Relaxed point defects in Pb2ZrTiO6 (P4mm)

Each is one defect in a periodic cell, named by the atoms that it adds and removes. Nearby atoms may have rearranged, and its site needn't be the most stable one. Unless it was free, the lattice is the bulk crystal's, which may come from another functional.

O in place of one Pb atom (O49Pb15Ti8Zr8, charge -3, atomic moments summing to 0.9 μB), loosely relaxed in r2SCAN:
80
Lattice="-11.2925 0 0 0 -11.2925 0 -5.6462 -5.6462 8.6511" pbc="T T T"
Pb -11.242 -8.519 0.014
Pb -11.232 -2.816 0.006
O -4.242 -9.785 1.308
O -1.471 -9.867 1.549
O -1.466 -7.13 1.546
O -9.843 -7.047 1.542
O -7.15 -7.045 1.512
O -4.187 -7.021 1.536
O -7.201 -4.267 1.52
O -9.898 -4.186 1.51
O -1.511 -4.221 1.475
O -1.367 -1.523 1.488
Zr -5.768 -11.299 1.577
O -4.282 -4.087 1.554
O -6.981 -1.619 1.647
O -9.846 -1.525 1.602
O -9.892 -9.715 1.692
Zr -11.193 -11.302 1.841
Ti -2.868 -8.514 1.833
O -6.998 -9.642 1.916
Zr -11.339 -5.649 1.895
Zr -5.676 -5.632 1.919
Ti -8.481 -2.801 1.94
Ti -2.856 -2.787 1.922
O -3.978 -1.242 1.853
Ti -8.481 -8.47 2.006
O -2.984 -8.577 3.597
O -5.515 -11.116 3.733
O -2.713 -2.852 3.684
O -8.47 -2.848 3.712
O -11.236 -11.339 3.843
O -8.505 -8.305 3.773
O -11.338 -5.591 3.872
O -5.727 -5.576 3.88
Pb -3.117 -11.374 4.003
Pb -5.72 -8.709 4.089
Pb -8.56 -11.348 4.302
Pb -11.329 -8.449 4.305
Pb -2.846 -5.665 4.335
Pb -11.434 -2.89 4.272
Pb -5.796 -2.882 4.27
Pb -8.549 -5.711 4.362
O -12.826 -4.201 5.743
O -7.116 -12.734 5.781
O -4.207 -12.733 5.761
O -9.85 -9.846 5.793
O -7.123 -9.825 5.81
O -12.785 -7.103 5.805
O -9.922 -7.122 5.787
O -4.248 -4.163 5.807
O -12.722 -12.831 5.882
O -9.81 -12.72 5.859
O -12.72 -9.768 5.857
O -4.224 -9.837 5.859
O -4.183 -7.084 5.871
O -7.118 -4.158 5.876
O -7.206 -7.019 5.96
O -9.917 -4.203 6.021
Zr -11.377 -11.31 6.111
Ti -14.169 -14.122 6.226
Zr -5.669 -11.297 6.197
Ti -14.176 -8.497 6.241
Ti -8.513 -8.448 6.233
Zr -5.629 -5.685 6.234
Ti -8.508 -14.128 6.27
Zr -11.408 -5.654 6.367
O -14.174 -14.019 7.984
O -8.415 -14.002 8.018
O -14.126 -8.569 7.999
O -8.562 -8.466 7.997
O -11.31 -11.252 8.128
O -12.198 -16.299 8.215
O -5.685 -11.325 8.158
O -10.727 -6.378 8.227
O -5.652 -5.593 8.211
Pb -11.526 -8.678 8.473
Pb -11.447 -14.014 8.564
Pb -14.182 -11.325 8.647
Pb -8.52 -11.298 8.63
Pb -8.378 -5.724 8.605

Zr in place of one O atom (O47Pb16Ti8Zr9, charge +2), loosely relaxed in r2SCAN:
80
Lattice="-11.2925 0 0 0 -11.2925 0 -5.6462 -5.6462 8.6511" pbc="T T T"
Pb -2.772 -5.759 0.029
Pb -5.599 -2.838 0.048
Ti -8.313 -8.45 1.441
O -9.857 -7.041 1.356
O -7.147 -9.921 1.503
O -4.171 -9.851 1.546
O -1.49 -9.882 1.509
O -9.806 -4.19 1.525
O -7.046 -4.184 1.482
O -4.186 -4.201 1.523
O -7.067 -1.482 1.494
O -4.228 -1.511 1.548
Zr -11.349 -11.539 1.559
O -4.113 -7.129 1.628
O -7.126 -7.008 1.611
O -1.461 -4.207 1.639
O -9.724 -1.418 1.609
O -1.607 -1.471 1.712
O -1.344 -7.209 1.842
Zr -5.637 -11.3 1.895
Zr -5.598 -5.68 1.896
Ti -8.434 -2.858 1.924
Zr -11.264 -5.661 1.952
Ti -2.852 -2.892 2.037
Ti -2.739 -8.543 2.091
Zr -11.001 -8.736 2.169
O -9.07 -8.789 3.121
O -11.016 -10.707 3.386
O -8.449 -2.96 3.699
O -2.942 -2.939 3.826
O -5.501 -11.191 3.888
O -2.914 -8.625 3.878
O -11.217 -5.533 3.946
O -5.555 -5.52 3.892
Pb -8.691 -11.033 4.006
Pb -5.534 -8.587 4.228
Pb -8.562 -5.57 4.245
Pb -11.227 -2.871 4.237
Pb -5.671 -2.869 4.243
Pb -2.87 -11.221 4.281
Pb -14.118 -5.575 4.343
Pb -11.437 -8.342 4.847
O -9.849 -12.681 5.673
O -7.186 -7.142 5.701
O -7.066 -12.789 5.795
O -12.683 -12.702 5.755
O -7.128 -9.795 5.786
O -7.145 -4.205 5.84
O -12.746 -4.142 5.839
O -4.157 -12.712 5.903
O -9.856 -9.79 5.921
O -4.231 -9.833 5.948
O -4.225 -7.131 5.85
O -9.864 -4.11 5.852
O -12.751 -9.845 6.036
O -9.834 -7.059 6.009
Ti -8.455 -14.031 6.137
O -12.809 -7.021 6.081
Zr -5.742 -5.758 6.065
O -4.227 -4.171 6.056
Ti -14.025 -14.022 6.167
Zr -5.726 -11.32 6.156
Zr -11.245 -11.315 6.315
Ti -14.213 -8.481 6.324
Ti -8.439 -8.48 6.33
Zr -11.273 -5.543 6.28
Pb -5.262 -14.476 7.946
O -8.582 -13.94 7.915
O -14.047 -14.026 7.994
O -14.236 -8.452 8.088
O -8.333 -8.465 8.078
O -5.762 -5.704 8.089
O -11.164 -11.411 8.24
O -5.782 -11.13 8.173
O -11.225 -5.562 8.25
Pb -5.72 -8.768 8.531
Pb -14.038 -5.819 8.533
Pb -10.916 -14.134 8.579
Pb -14.116 -11.187 8.605
Pb -8.55 -5.732 8.628

Zr in place of one O atom (O47Pb16Ti8Zr9, charge +4), loosely relaxed in r2SCAN:
80
Lattice="-11.2925 0 0 0 -11.2925 0 -5.6462 -5.6462 8.6511" pbc="T T T"
Pb -2.887 -11.254 0.102
O -9.865 -4.233 1.217
O -9.799 -6.987 1.275
O -7.109 -4.259 1.302
Ti -8.452 -8.25 1.387
O -7 -7.113 1.477
O -9.815 -1.489 1.491
O -4.218 -1.394 1.516
O -4.273 -9.771 1.64
O -1.48 -9.826 1.603
O -1.399 -7.126 1.604
O -4.161 -7.035 1.587
O -4.235 -4.097 1.595
Ti -8.518 -2.976 1.641
O -7.12 -1.521 1.553
O -1.484 -1.401 1.607
O -1.464 -4.133 1.657
Zr -11.271 -11.296 1.81
O -9.821 -9.713 1.782
Zr -11.314 -5.611 1.834
Zr -5.758 -11.211 1.903
Zr -5.626 -5.595 1.919
Ti -2.863 -8.446 1.954
Ti -2.837 -2.751 1.959
O -7.344 -9.814 2.3
O -8.619 -3.242 3.461
Zr -8.99 -9.839 3.737
O -10.815 -11.129 3.802
O -2.793 -8.385 3.754
O -11.136 -5.623 3.837
O -2.957 -2.697 3.75
O -5.513 -11.485 3.894
O -5.678 -5.561 3.906
Pb -8.157 -12.46 4.037
Pb -5.693 -8.399 4.188
Pb -11.686 -8.238 4.15
Pb -5.336 -2.891 4.243
Pb -2.92 -11.34 4.294
Pb -8.553 -5.687 4.266
Pb -2.852 -5.604 4.346
Pb -11.301 -2.938 4.326
O -7.347 -9.819 5.307
O -9.837 -9.587 5.669
O -12.77 -9.836 5.8
O -12.704 -7.076 5.849
O -12.783 -4.176 5.82
O -9.729 -12.788 5.863
O -12.671 -12.739 5.866
O -4.304 -9.741 5.867
O -4.079 -6.971 5.918
O -4.195 -4.095 5.9
O -7.04 -12.934 5.988
O -4.122 -12.648 6.027
O -6.938 -7.235 5.998
O -7.244 -4.322 6.043
O -9.943 -4.101 5.985
Zr -5.759 -11.263 6.09
Zr -11.179 -11.235 6.067
Ti -14.162 -8.47 6.19
O -9.697 -6.92 6.171
Ti -14.057 -14.074 6.303
Zr -11.299 -5.612 6.347
Zr -5.659 -5.612 6.25
Ti -8.456 -8.338 6.352
Ti -8.475 -14.229 6.461
O -14.1 -8.432 7.987
O -13.984 -14.283 8.12
O -11.131 -11.293 8.061
O -5.928 -11.105 8.066
O -8.39 -8.628 8.102
O -8.503 -14.121 8.231
Pb -14.076 -11.127 8.321
O -11.493 -5.486 8.315
O -5.53 -5.515 8.261
Pb -11.077 -13.878 8.485
Pb -5.776 -8.528 8.538
Pb -14.189 -5.903 8.456
Pb -5.837 -14.096 8.579
Pb -8.48 -11.182 8.606
Pb -11.237 -8.441 8.631

Zr in place of one O atom (O47Pb16Ti8Zr9, charge +6), loosely relaxed in r2SCAN:
80
Lattice="-11.2925 0 0 0 -11.2925 0 -5.6462 -5.6462 8.6511" pbc="T T T"
Pb -2.771 -11.294 0.068
Ti -8.378 -8.431 1.233
O -9.883 -7.096 1.287
O -7.149 -4.272 1.417
O -9.891 -4.211 1.44
O -7.119 -9.851 1.471
O -4.104 -9.853 1.529
O -4.247 -7.158 1.55
O -1.492 -7.06 1.487
O -4.124 -1.433 1.543
O -1.36 -9.753 1.596
O -4.239 -4.155 1.637
O -1.457 -4.174 1.631
O -7.051 -1.504 1.598
O -9.714 -1.392 1.586
O -7.208 -7.141 1.747
Ti -8.498 -2.974 1.677
O -1.406 -1.377 1.74
Zr -11.218 -11.292 1.806
Zr -5.598 -11.237 1.794
Ti -2.829 -8.438 1.857
Zr -11.287 -5.689 1.899
Zr -5.658 -5.679 1.863
Ti -2.795 -2.812 1.987
O -9.68 -9.613 2.131
O -8.454 -3.001 3.555
O -2.797 -8.351 3.684
Pb -8.019 -12.161 3.753
O -5.714 -11.326 3.833
O -2.918 -2.793 3.786
O -10.936 -11.153 3.949
O -11.34 -5.803 3.877
O -5.665 -5.556 3.896
Zr -9.439 -9.802 4.141
Pb -11.92 -8.257 4.198
Pb -5.417 -3.033 4.157
Pb -2.843 -11.352 4.252
Pb -5.584 -8.322 4.26
Pb -2.856 -5.588 4.285
Pb -8.342 -5.438 4.28
Pb -11.223 -2.819 4.31
O -7.655 -9.495 5.119
O -12.766 -12.733 5.722
O -7.164 -12.779 5.821
O -9.688 -7.072 5.843
O -9.812 -4.198 5.83
O -12.935 -9.894 5.857
O -4.414 -9.677 5.87
O -12.755 -7.136 5.931
O -4.123 -6.998 5.896
O -12.71 -4.172 5.86
O -7.116 -4.224 5.939
O -4.166 -4.108 5.86
O -9.923 -12.848 5.995
O -4.149 -12.644 5.953
Zr -5.648 -11.351 6.055
O -10.028 -9.694 6.09
O -6.931 -7.15 6.12
Ti -14.036 -14.118 6.16
Zr -11.227 -5.668 6.193
Ti -8.478 -14.123 6.329
Zr -11.326 -11.308 6.275
Ti -14.217 -8.491 6.315
Zr -5.595 -5.585 6.339
Ti -8.413 -8.253 6.442
O -14.019 -14.086 8.021
O -5.945 -11.07 8.025
O -8.467 -14.119 8.11
O -14.174 -8.446 8.106
O -11.432 -11.447 8.242
O -8.375 -8.519 8.21
O -11.255 -5.715 8.187
O -16.724 -16.715 8.341
Pb -11.038 -14.053 8.453
Pb -5.853 -14.03 8.519
Pb -14.137 -11.239 8.454
Pb -13.973 -5.903 8.486
Pb -8.399 -11.175 8.606
Pb -5.751 -8.6 8.588
Pb -11.145 -8.469 8.645

Zr in place of one O atom (O47Pb16Ti8Zr9, charge -2), relaxed in r2SCAN:
80
Lattice="-11.2925 0 0 0 -11.2925 0 -5.6462 -5.6462 8.6511" pbc="T T T"
Pb -5.541 -2.832 0
O -1.371 -7.057 1.194
O -1.414 -9.796 1.317
O -7.085 -9.836 1.542
O -9.832 -9.745 1.518
O -9.781 -7.063 1.469
O -7.089 -7.131 1.516
O -4.161 -7.061 1.456
O -4.276 -4.179 1.524
O -6.984 -1.447 1.471
O -4.17 -1.444 1.512
Ti -2.687 -8.374 1.551
O -1.542 -4.284 1.604
O -7.079 -4.171 1.581
O -9.922 -4.072 1.581
O -9.626 -1.256 1.594
Zr -11.274 -11.29 1.677
O -4.131 -9.846 1.671
Ti -8.386 -2.831 1.734
O -1.442 -1.471 1.735
Zr -11.264 -5.692 1.846
Zr -5.622 -11.296 1.937
Ti -8.446 -8.465 1.936
Zr -5.639 -5.67 1.885
Ti -2.816 -2.868 1.885
O -2.381 -8.161 3.354
O -8.512 -2.702 3.617
O -8.454 -8.419 3.696
O -2.983 -2.887 3.805
Zr -12.911 -12.537 3.873
O -5.669 -11.318 3.924
O -11.473 -5.813 3.853
O -5.715 -5.703 3.889
Pb -10.745 -3.16 3.9
Pb -8.901 -11.566 3.996
Pb -11.375 -8.896 4.034
Pb -3.239 -10.217 4.074
Pb -13.982 -5.861 4.225
Pb -5.831 -8.421 4.283
Pb -5.614 -14.116 4.367
Pb -8.398 -5.752 4.368
O -4.234 -7.204 5.841
O -9.824 -4.179 5.829
O -4.237 -12.756 5.913
O -9.837 -9.808 5.923
O -7.14 -7.1 5.885
O -7.144 -4.254 5.883
O -12.711 -4.156 5.855
Ti -14.064 -14.143 6.001
O -12.723 -12.626 5.976
O -12.702 -9.662 6.047
O -7.035 -9.732 5.967
O -9.755 -7.027 6.021
O -4.265 -4.18 5.99
O -7.052 -12.865 6.058
O -9.758 -12.706 6.052
O -12.906 -6.952 6.077
Zr -5.681 -11.316 6.172
Zr -11.298 -5.682 6.172
Zr -5.605 -5.679 6.192
Ti -8.47 -14.127 6.333
Zr -11.227 -11.264 6.323
Ti -8.497 -8.498 6.321
O -15.511 -9.832 6.541
Ti -14.104 -8.453 6.481
O -14.102 -14.007 7.949
O -8.599 -14.249 8.101
O -8.487 -8.506 8.118
O -5.737 -11.181 8.217
O -5.612 -5.716 8.187
O -11.201 -5.502 8.189
O -11.401 -11.276 8.259
O -14.165 -8.31 8.268
Pb -16.63 -14.134 8.385
Pb -14.052 -11.626 8.353
Pb -5.498 -8.743 8.352
Pb -11.38 -14.187 8.554
Pb -8.403 -11.192 8.562
Pb -14.02 -5.65 8.577
Pb -8.575 -5.615 8.557

Zr in place of one O atom (O47Pb16Ti8Zr9, charge -4), loosely relaxed in r2SCAN:
80
Lattice="-11.2925 0 0 0 -11.2925 0 -5.6462 -5.6462 8.6511" pbc="T T T"
Pb -5.769 -2.747 0.01
O -9.762 -6.916 1.414
O -7.069 -4.175 1.42
O -4.221 -1.444 1.355
O -4.088 -9.852 1.533
O -9.772 -4.192 1.514
O -4.269 -4.124 1.481
O -1.572 -1.473 1.547
Ti -8.249 -8.399 1.567
O -1.443 -9.955 1.701
Zr -11.039 -8.614 1.744
O -4.121 -7.116 1.663
O -1.378 -7.143 1.699
O -1.549 -4.244 1.697
O -7.015 -1.521 1.697
O -7.143 -6.896 1.75
Ti -2.861 -2.83 1.803
O -9.846 -1.585 1.784
Zr -5.651 -11.256 1.857
O -6.93 -9.688 1.854
Zr -5.574 -5.663 1.887
Zr -11.251 -5.544 1.891
Zr -11.33 -11.567 1.969
Ti -8.424 -2.831 1.998
Ti -2.746 -8.528 2.094
O -9.293 -8.874 3.049
O -2.997 -2.602 3.575
O -8.432 -3.046 3.758
O -5.42 -11.308 3.858
O -11.261 -11.236 3.929
O -2.867 -8.558 3.862
O -11.222 -5.636 3.889
O -5.738 -5.508 3.866
Pb -5.419 -2.845 4.082
Pb -2.792 -11.459 4.179
Pb -8.531 -11.213 4.206
Pb -8.449 -5.719 4.217
Pb -5.558 -8.524 4.346
Pb -14.03 -5.691 4.279
Pb -11.261 -2.879 4.389
Pb -11.342 -8.496 4.677
O -4.083 -4.203 5.412
O -7.212 -12.64 5.661
O -7.158 -9.878 5.71
O -12.671 -12.818 5.846
O -9.813 -12.746 5.79
O -3.925 -12.513 5.797
O -7.082 -7.22 5.774
O -4.189 -7.041 5.805
O -7.448 -4.548 5.844
O -12.79 -4.224 5.808
O -9.819 -9.835 5.939
O -9.978 -4.092 5.94
O -4.353 -9.715 6.03
O -12.773 -7.084 5.953
O -9.814 -7.122 5.999
O -12.777 -9.852 6.063
Ti -8.343 -14.139 6.181
Zr -11.284 -11.371 6.241
Zr -5.635 -11.43 6.217
Zr -5.618 -5.523 6.192
Ti -14.18 -8.463 6.299
Ti -8.395 -8.5 6.349
Zr -11.308 -5.604 6.293
Ti -14.165 -14.16 6.383
Pb -5.512 -14.213 7.617
O -8.591 -14.014 7.963
O -8.29 -8.559 8.099
O -14.218 -8.429 8.066
O -13.649 -14.002 8.206
O -11.256 -11.447 8.225
O -5.878 -11.044 8.187
O -5.806 -6.103 8.186
O -11.292 -5.512 8.249
Pb -16.773 -8.51 8.419
Pb -10.939 -14.133 8.513
Pb -14.829 -16.309 8.572
Pb -8.313 -11.386 8.635
Pb -14.043 -11.218 8.603
Pb -8.364 -5.623 8.601

Zr in place of one O atom (O47Pb16Ti8Zr9, charge +3, atomic moments summing to 0.8 μB), loosely relaxed in r2SCAN:
80
Lattice="-11.2925 0 0 0 -11.2925 0 -5.6462 -5.6462 8.6511" pbc="T T T"
Pb -2.79 -5.738 0.005
Pb -5.604 -2.837 0.045
Ti -8.277 -8.452 1.429
O -9.919 -7.102 1.358
Zr -11.353 -11.563 1.533
O -7.13 -9.909 1.511
O -4.142 -9.866 1.536
O -1.423 -9.831 1.48
O -9.794 -4.214 1.527
O -7.046 -4.189 1.473
O -4.189 -4.2 1.526
O -7.067 -1.481 1.494
O -4.222 -1.512 1.541
O -4.108 -7.129 1.635
O -7.142 -7.005 1.618
O -1.468 -4.202 1.641
O -9.732 -1.434 1.617
O -1.602 -1.47 1.718
Zr -5.63 -11.305 1.896
O -1.315 -7.219 1.893
Zr -5.598 -5.677 1.901
Zr -11.283 -5.62 1.939
Ti -8.428 -2.859 1.928
Ti -2.864 -2.889 2.041
Ti -2.761 -8.534 2.08
Zr -11.007 -8.732 2.214
O -9.066 -8.786 3.096
O -11 -10.668 3.33
O -8.445 -2.966 3.697
O -2.949 -2.927 3.823
O -5.491 -11.199 3.885
O -2.892 -8.637 3.859
O -11.207 -5.561 3.935
O -5.561 -5.525 3.891
Pb -8.689 -11.038 4.01
Pb -5.55 -8.578 4.241
Pb -8.558 -5.563 4.244
Pb -11.237 -2.861 4.247
Pb -5.655 -2.873 4.246
Pb -2.88 -11.232 4.288
Pb -14.119 -5.585 4.347
Pb -11.432 -8.345 4.901
O -9.854 -12.677 5.658
O -7.179 -7.143 5.712
O -7.07 -12.784 5.785
O -12.687 -12.711 5.77
O -7.126 -9.794 5.778
O -4.225 -7.135 5.843
O -12.747 -4.141 5.837
O -4.157 -12.715 5.916
O -9.851 -9.802 5.93
O -4.231 -9.833 5.946
O -7.146 -4.202 5.854
O -9.869 -4.104 5.853
O -9.828 -7.058 6.031
O -4.223 -4.169 6.045
Ti -8.454 -14.027 6.129
Zr -5.727 -11.321 6.149
O -12.754 -9.851 6.059
O -12.817 -7.016 6.105
Zr -5.737 -5.748 6.064
Ti -14.032 -14.031 6.184
Zr -11.25 -11.325 6.331
Ti -14.219 -8.484 6.33
Ti -8.435 -8.479 6.332
Zr -11.274 -5.535 6.278
Pb -5.316 -14.435 7.937
O -8.581 -13.921 7.91
O -14.056 -14.035 8.016
O -14.251 -8.455 8.095
O -8.321 -8.474 8.082
O -5.742 -5.701 8.092
O -5.79 -11.125 8.17
O -11.213 -5.557 8.25
O -11.155 -11.426 8.253
Pb -5.73 -8.767 8.494
Pb -14.036 -5.836 8.518
Pb -10.9 -14.138 8.555
Pb -14.129 -11.172 8.593
Pb -8.571 -5.74 8.602

Zr in place of one O atom (O47Pb16Ti8Zr9, charge +5, atomic moments summing to 0.6 μB), loosely relaxed in r2SCAN:
80
Lattice="-11.2925 0 0 0 -11.2925 0 -5.6462 -5.6462 8.6511" pbc="T T T"
Pb -2.889 -11.27 0.107
Ti -8.428 -8.327 1.268
O -9.771 -7.02 1.298
O -7.108 -4.256 1.313
O -9.86 -4.232 1.27
O -7.02 -7.133 1.459
O -9.801 -1.479 1.502
O -4.22 -1.382 1.545
O -4.283 -9.757 1.637
O -1.488 -9.832 1.608
O -1.401 -7.129 1.598
O -4.154 -7.037 1.576
O -4.242 -4.094 1.61
Ti -8.504 -2.975 1.646
O -7.123 -1.504 1.557
O -1.478 -1.402 1.646
O -1.463 -4.15 1.668
Zr -11.267 -11.303 1.792
O -9.85 -9.65 1.816
Zr -5.755 -11.207 1.894
Zr -11.288 -5.638 1.859
Zr -5.631 -5.619 1.905
Ti -2.861 -8.452 1.953
Ti -2.829 -2.764 1.979
O -7.391 -9.757 2.306
O -8.552 -3.207 3.489
O -10.782 -11.114 3.801
Zr -9.05 -9.832 3.773
O -2.787 -8.375 3.757
O -2.95 -2.715 3.774
O -5.564 -11.453 3.886
O -11.169 -5.646 3.853
O -5.674 -5.543 3.897
Pb -8.16 -12.429 4.02
Pb -5.675 -8.422 4.206
Pb -11.722 -8.246 4.169
Pb -5.364 -2.939 4.209
Pb -2.915 -11.336 4.273
Pb -8.517 -5.576 4.325
Pb -2.855 -5.616 4.324
Pb -11.3 -2.93 4.306
O -7.384 -9.782 5.299
O -9.855 -9.594 5.711
O -12.683 -12.73 5.814
O -12.79 -9.843 5.795
O -12.772 -4.163 5.806
O -7.053 -12.931 5.946
O -9.748 -12.799 5.868
O -4.329 -9.725 5.859
O -12.716 -7.082 5.873
O -4.077 -6.97 5.933
O -9.907 -4.13 5.933
O -4.195 -4.088 5.885
O -4.12 -12.63 6.01
O -6.949 -7.219 5.99
O -7.231 -4.316 6.014
Zr -5.739 -11.285 6.089
Zr -11.187 -11.238 6.087
Ti -14.06 -14.072 6.223
Ti -14.171 -8.483 6.202
O -9.7 -6.935 6.162
Zr -11.295 -5.62 6.332
Zr -5.648 -5.62 6.26
Ti -8.474 -14.213 6.446
Ti -8.451 -8.336 6.381
O -14.113 -8.433 8.005
O -13.976 -14.251 8.079
O -11.164 -11.295 8.072
O -5.918 -11.113 8.068
O -8.384 -8.601 8.135
O -8.495 -14.126 8.217
O -11.489 -5.476 8.305
O -5.523 -5.505 8.272
Pb -14.072 -11.153 8.351
Pb -14.168 -5.969 8.411
Pb -11.043 -13.89 8.472
Pb -5.843 -14.093 8.59
Pb -8.451 -11.187 8.631
Pb -5.771 -8.561 8.558
Pb -11.206 -8.451 8.637

Zr in place of one Pb atom (O48Pb15Ti8Zr9, charge +2), loosely relaxed in r2SCAN:
80
Lattice="-11.2925 0 0 0 -11.2925 0 -5.6462 -5.6462 8.6511" pbc="T T T"
Zr -8.47 -11.29 0.277
O -4.236 -9.879 1.362
O -1.413 -9.878 1.364
O -9.813 -7.149 1.44
O -7.131 -7.141 1.442
O -9.816 -4.139 1.444
O -7.126 -4.142 1.441
O -4.23 -1.411 1.356
O -1.42 -1.41 1.361
O -9.759 -9.92 1.605
O -7.189 -9.921 1.603
O -4.215 -7.128 1.625
O -1.444 -7.118 1.632
O -4.217 -4.159 1.629
O -1.436 -4.165 1.626
O -9.757 -1.365 1.599
O -7.197 -1.357 1.604
Ti -2.821 -8.507 1.86
Zr -11.274 -5.65 1.888
Zr -5.656 -5.649 1.891
Ti -2.82 -2.791 1.86
Zr -11.299 -11.298 1.966
Zr -5.644 -11.299 1.958
Ti -8.465 -8.461 2.007
Ti -8.465 -2.825 2
O -2.843 -8.706 3.599
O -2.836 -2.555 3.596
O -8.477 -8.322 3.755
O -8.478 -2.932 3.75
O -11.456 -11.289 3.92
O -5.505 -11.285 3.914
O -11.123 -5.628 3.863
O -5.832 -5.631 3.864
Pb -2.815 -5.652 4.091
Pb -5.656 -14.112 4.326
Pb -11.284 -8.488 4.331
Pb -5.612 -8.51 4.321
Pb -11.243 -2.844 4.323
Pb -14.104 -11.338 4.383
Pb -8.461 -11.3 4.412
Pb -8.455 -5.68 4.404
O -12.775 -7.084 5.569
O -4.166 -7.087 5.57
O -12.77 -4.196 5.568
O -4.166 -4.201 5.568
O -9.833 -12.733 5.865
O -7.117 -12.723 5.87
O -9.836 -9.849 5.863
O -7.107 -9.849 5.861
O -9.885 -7.113 6.049
O -9.891 -4.17 6.049
O -7.049 -4.169 6.047
O -12.766 -12.811 6.072
O -4.197 -12.829 6.065
O -12.746 -9.757 6.064
O -4.204 -9.749 6.066
O -7.067 -7.1 6.057
Ti -14.112 -14.27 6.24
Ti -14.111 -8.323 6.243
Zr -11.384 -5.65 6.177
Zr -5.551 -5.65 6.171
Ti -8.465 -14.104 6.327
Zr -11.323 -11.298 6.27
Zr -5.613 -11.296 6.273
Ti -8.464 -8.489 6.321
O -14.127 -14.866 7.933
O -14.126 -7.733 7.933
O -8.481 -13.985 8.084
O -8.481 -8.594 8.08
O -16.175 -5.633 8.078
O -12.056 -5.634 8.08
O -11.234 -11.278 8.246
O -5.73 -11.279 8.247
Pb -16.899 -14.137 8.599
Pb -11.291 -14.113 8.597
Pb -14.1 -11.282 8.646
Pb -8.449 -11.31 8.645
Pb -11.272 -8.497 8.585
Pb -5.623 -8.473 8.593
Pb -8.47 -5.651 8.594

Ti in place of one O atom (O47Pb16Ti9Zr8, charge +2), loosely relaxed in r2SCAN:
80
Lattice="-11.2925 0 0 0 -11.2925 0 -5.6462 -5.6462 8.6511" pbc="T T T"
Pb -0.011 -2.834 0.002
Pb -2.805 -11.299 0.053
Pb -2.774 -5.603 0.067
Pb -5.512 -2.829 0.081
Ti -8.505 -8.465 1.189
O -7.099 -7.11 1.439
O -7.088 -9.797 1.456
O -4.137 -7.105 1.546
O -9.805 -4.122 1.524
O -9.781 -1.428 1.474
O -7.073 -1.439 1.535
O -4.129 -9.817 1.566
O -7.091 -4.182 1.574
O -4.168 -4.18 1.643
O -1.441 -4.143 1.589
O -1.431 -1.458 1.577
O -4.164 -1.436 1.632
O -1.401 -7.069 1.735
O -1.383 -9.819 1.752
Ti -11.21 -8.434 1.844
O -9.768 -7.061 1.79
Zr -5.652 -11.221 1.898
O -9.776 -9.795 1.919
Zr -5.642 -5.7 1.897
Zr -11.238 -5.552 1.943
Ti -8.439 -2.794 1.942
Zr -11.234 -11.346 1.954
Ti -2.797 -2.797 2.027
Ti -2.769 -8.456 2.08
O -8.518 -2.738 3.711
O -2.745 -2.763 3.822
O -11.308 -11.373 3.94
O -5.681 -11.214 3.88
O -2.899 -8.436 3.862
O -5.666 -5.743 3.876
O -11.3 -5.562 3.933
Pb -5.621 -2.786 4.229
Pb -8.438 -11.361 4.29
Pb -14.07 -11.298 4.316
Pb -5.524 -8.481 4.299
Pb -14.063 -5.674 4.297
Pb -8.443 -5.61 4.281
Pb -11.263 -2.817 4.303
Pb -11.331 -8.463 4.667
O -7.146 -4.222 5.677
O -4.133 -4.224 5.733
O -7.114 -12.72 5.772
O -4.181 -12.726 5.804
O -9.812 -12.75 5.915
O -12.754 -12.734 5.944
O -9.799 -9.811 5.908
O -7.125 -9.8 5.861
O -4.213 -9.809 5.91
O -9.783 -7.104 5.897
O -7.129 -7.114 5.874
O -4.212 -7.111 5.928
O -12.713 -4.156 5.913
O -9.814 -4.173 5.86
O -12.782 -9.857 5.976
O -12.79 -7.047 5.985
Ti -14.084 -14.121 6.096
Ti -8.453 -14.119 6.196
Zr -5.657 -11.259 6.221
Zr -5.654 -5.668 6.162
Zr -11.242 -5.604 6.244
Zr -11.249 -11.317 6.258
Ti -14.14 -8.473 6.286
Ti -8.431 -8.469 6.401
Pb -5.679 -14.23 7.779
O -14.274 -14.155 7.986
O -8.314 -14.161 7.965
O -14.122 -8.455 8.071
O -5.678 -11.264 8.214
O -11.254 -11.225 8.236
O -8.468 -8.469 8.159
O -11.212 -5.634 8.225
O -5.644 -5.473 8.178
Pb -14.009 -5.9 8.519
Pb -11.079 -14.118 8.647
Pb -14.003 -11.057 8.58
